Relaxed structures from a DFT study of these cases:
- an N dangling bond (backed by three Ga) with Se in place of the N near the interface of Al2O3 on GaN(0001)
- an N dangling bond (backed by three Ga) near the interface of Al2O3 on GaN(0001)

They can include metastable forms and reference structures, such as a clean host or a free molecule. Learned potentials proposed many of the starting structures, and made any amorphous part.

A periodic cell (Al52Ga75H3N74O79Se), relaxed in HSE06:
284
Lattice="11.4785 0 0 -0.4415 11.47 0 -0.3313 -0.3754 23.6772" pbc="T T T"
N 7.884 5.495 0.043
N 0.773 10.162 0.045
N 8.723 2.451 0.115
N 2.545 3.944 0.09
N 10.917 4.744 0.136
N 6.545 0.194 0.239
N 0.328 1.709 0.207
N 4.818 6.249 0.18
N 6.946 8.569 0.161
N 3.939 9.413 0.188
N 9.992 7.849 0.29
N 9.146 10.902 0.289
Ga 5.16 1.492 0.674
Ga 2.167 2.157 0.712
Ga 7.353 3.743 0.673
Ga 2.545 10.632 0.748
Ga 10.441 2.991 0.785
Ga 4.32 4.465 0.758
Ga 1.192 5.09 0.827
Ga 9.583 6.005 0.81
Ga 6.6 6.749 0.776
Ga 3.639 7.617 0.834
Ga 0.239 8.469 0.839
Ga 5.685 9.866 0.838
Ga 10.946 11.379 0.811
Ga 8.293 0.739 0.862
Ga 8.655 9.104 0.89
N 5.184 1.447 2.67
N 2.111 2.197 2.684
N 10.496 2.972 2.736
N 7.397 3.734 2.679
N 4.308 4.493 2.72
N 1.226 5.249 2.748
N 6.54 6.793 2.739
N 2.541 10.625 2.714
N 8.286 0.697 2.788
N 9.617 6.02 2.759
N 3.455 7.571 2.751
N 0.346 8.343 2.758
N 8.72 9.1 2.814
N 5.651 9.864 2.774
N 10.948 11.383 2.752
Ga 5.643 3.218 3.337
Ga 6.507 0.194 3.379
Ga 3.435 0.938 3.352
Ga 0.352 1.702 3.373
Ga 8.721 2.488 3.383
Ga 2.557 3.969 3.372
Ga 10.934 4.749 3.4
Ga 7.844 5.501 3.367
Ga 4.775 6.27 3.364
Ga 1.675 7.047 3.354
Ga 10.051 7.808 3.396
Ga 6.956 8.574 3.414
Ga 3.872 9.369 3.381
Ga 0.796 10.125 3.408
Ga 9.176 10.89 3.41
N 6.518 0.185 5.326
N 3.425 0.937 5.31
N 0.348 1.695 5.327
N 8.739 2.472 5.337
N 5.644 3.226 5.298
N 2.542 3.983 5.325
N 10.943 4.75 5.347
N 7.85 5.518 5.318
N 4.761 6.291 5.314
N 1.665 7.044 5.314
N 10.063 7.809 5.342
N 3.867 9.358 5.327
N 0.784 10.108 5.348
N 6.967 8.59 5.354
N 9.184 10.883 5.355
Ga 4.317 4.5 5.931
Ga 3.429 7.566 5.947
Ga 11.391 -0.083 5.999
Ga 8.288 0.683 5.971
Ga 5.186 1.45 5.955
Ga 2.104 2.201 5.981
Ga 10.509 2.964 5.987
Ga 7.406 3.74 5.959
Ga 1.227 5.265 5.983
Ga 9.611 6.025 5.971
Ga 6.532 6.797 5.955
Ga 0.349 8.319 5.982
Ga 8.746 9.093 5.98
Ga 5.635 9.872 5.965
Ga 2.545 10.63 5.979
N 8.292 0.67 7.921
N 5.175 1.452 7.9
N 2.096 2.201 7.939
N 10.519 2.952 7.945
N 7.413 3.741 7.906
N 4.313 4.512 7.872
N 9.608 6.021 7.918
N 6.541 6.814 7.897
N 3.425 7.573 7.896
N 0.349 8.311 7.935
N 8.766 9.091 7.927
N 5.631 9.882 7.909
N 2.533 10.629 7.925
N -0.074 -0.095 7.952
N 1.218 5.262 7.954
Ga 8.737 2.454 8.543
Ga 5.634 3.236 8.507
Ga 2.57 3.981 8.543
Ga 4.768 6.301 8.489
Ga 6.978 8.617 8.517
Ga 3.863 9.363 8.539
Ga 6.51 0.203 8.559
Ga 3.423 0.932 8.586
Ga 0.349 1.669 8.632
Ga 10.906 4.75 8.579
Ga 7.843 5.529 8.559
Ga 1.677 7.056 8.575
Ga 10.068 7.788 8.584
Ga 0.791 10.082 8.612
Ga 9.194 10.88 8.579
N 5.63 3.258 10.431
N 4.782 6.321 10.41
N 6.989 8.669 10.446
N 6.485 0.251 10.505
N 3.398 0.928 10.539
N 8.74 2.458 10.478
N 2.599 3.979 10.502
N 7.815 5.536 10.519
N 10.072 7.754 10.536
N 3.852 9.376 10.478
N 9.218 10.886 10.524
N 0.345 1.637 10.626
N 10.876 4.746 10.552
N 1.698 7.03 10.557
N 0.804 10.018 10.574
Ga 7.391 3.722 11.049
Ga 1.223 5.218 11.005
Ga 10.475 2.931 11.143
Ga 4.375 4.559 11.072
Ga 6.512 6.873 11.068
Ga 3.491 7.587 11.084
Ga 8.774 9.109 11.089
Ga 5.63 9.923 11.061
Ga 8.281 0.673 11.167
Ga 5.146 1.526 11.168
Ga 2.123 2.217 11.202
Ga 2.539 10.614 11.205
Ga 9.535 6.023 11.272
Ga 0.34 8.237 11.252
Ga -0.509 11.27 11.292
H 8.319 0.626 12.706
O 1.099 5.034 12.836
O 6.588 7.391 12.829
O 4.791 1.949 12.937
O 7.314 3.376 12.87
O 4.759 4.78 12.918
O 3.882 7.507 12.884
O 9.078 8.96 12.915
O 5.327 9.993 12.875
O 1.84 2.464 13.039
O 10.395 3.011 13.077
O 9.038 6.138 13.132
O -0.243 10.703 13.085
O 2.557 10.838 13.09
O 0.23 7.853 13.16
Al 5.6 3.312 13.743
Al 8.145 7.674 13.66
Al 0.511 3.592 13.789
Al 5.297 8.381 13.804
Al 8.722 2.909 13.881
Al 4.026 6.075 13.918
Al 0.837 6.379 13.939
Al 4.162 10.886 13.941
Al 10.571 9.203 14.063
Al 1.129 11.139 14.299
Al 2.843 2.402 14.523
O 8.653 1.335 14.739
O -0.285 5.238 14.829
O 2.426 6.205 14.764
O 6.969 8.624 14.844
Al 9.34 5.743 14.915
O 5.53 0.471 15.002
O 4.121 3.592 15
O 4.25 9.418 14.973
O 5.087 6.867 15.051
O 9.645 7.631 15.097
O 3.042 0.749 15.215
O 0.412 0.788 15.155
O 6.656 2.979 15.218
O 8.973 4.025 15.174
O 0.709 9.633 15.231
O 9.444 10.248 15.202
Al 10.141 0.502 15.356
O 1.357 3.142 15.352
Al 7.022 1.174 15.577
O 7.524 5.946 15.65
Al 7.966 9.64 15.928
Al 6.503 7.327 16.116
Al 7.465 4.224 16.283
Al 4.501 0.841 16.492
Al 2.415 6.487 16.516
O 7.263 11.097 16.54
Al 0.623 1.964 16.621
Al -0.167 5.057 16.635
Al 4.349 3.959 16.729
Al 4.063 9.156 16.662
O 10.328 1.424 16.834
O 2.574 8.218 16.843
O 9.723 5.826 16.937
O 0.749 6.474 16.926
Al 0.972 9.113 16.888
Al 9.615 7.61 17.019
O 7.967 8.279 17.071
O 6.152 1.433 17.191
O 3.82 2.365 17.284
O 5.325 8.054 17.342
O 5.927 4.519 17.367
O 3.239 5.216 17.416
O 10.765 8.903 17.43
O -0.027 3.532 17.488
O 3.973 10.755 17.452
O 8.512 3.816 17.762
Al 9.578 2.459 18.014
Al 7.157 0.367 18.061
O 1.498 1.391 18.107
O 1.539 9.862 18.474
O 8.502 1.187 18.747
Al 9.066 5.356 18.68
Al 3.306 2.326 18.971
O 9.689 7.217 18.972
Al 5.064 7.688 19.057
Al 10.269 9.304 19.113
Al 1.523 -0.009 19.207
Al 5.897 4.646 19.195
O 5.909 10.805 19.236
O 2.131 3.676 19.34
Al 4.092 10.663 19.35
O -0.637 11.018 19.318
Al 0.312 3.469 19.371
O 10.729 4.962 19.387
Al 2.937 5.318 19.381
O 4.657 6.02 19.416
O 3.743 8.826 19.409
O 8.679 10.116 19.372
O 10.566 2.198 19.5
O 1.684 6.649 19.493
O 3.386 0.606 19.589
Al 1.933 8.462 19.647
Al 9.858 0.506 19.681
O 4.812 3.279 19.664
O 7.545 5.207 19.697
Al -0.212 6.659 19.807
Al 7.104 9.703 19.876
O 6.471 8.12 19.95
O 0.096 8.488 20.086
O 1.555 -0.22 21.14
O 0.533 3.642 21.311
O 3.104 5.078 21.287
O 4.002 10.654 21.315
O 9.311 0.633 21.413
O 6.714 2.078 21.352
O 2.047 8.793 21.427
O 3.409 2.282 21.544
Al 5.233 2.949 21.547
O 5.821 4.772 21.526
O 10.625 6.271 21.495
O 8.947 3.837 21.578
Al 7.609 5.136 21.639
O 7.229 9.769 21.646
Al 3.165 0.463 21.668
O 7.97 6.934 21.734
O 4.804 7.648 21.756
O 10.019 9.268 21.755
Al 0.461 9.64 21.764
Al 8.326 2.127 21.902
Al 2.235 3.634 21.871
Al 10.585 4.499 21.929
Al 6.601 8.085 21.896
Al 4.493 5.891 21.988
Al 3.67 9.042 22.004
Al 9.583 7.531 22.135
Al 8.756 10.483 22.145
H 6.248 -0.214 22.898
H -0.023 1.308 22.865
Se 1.367 6.679 23.31
N 3.102 0.503 23.652
N 5.262 2.87 23.657
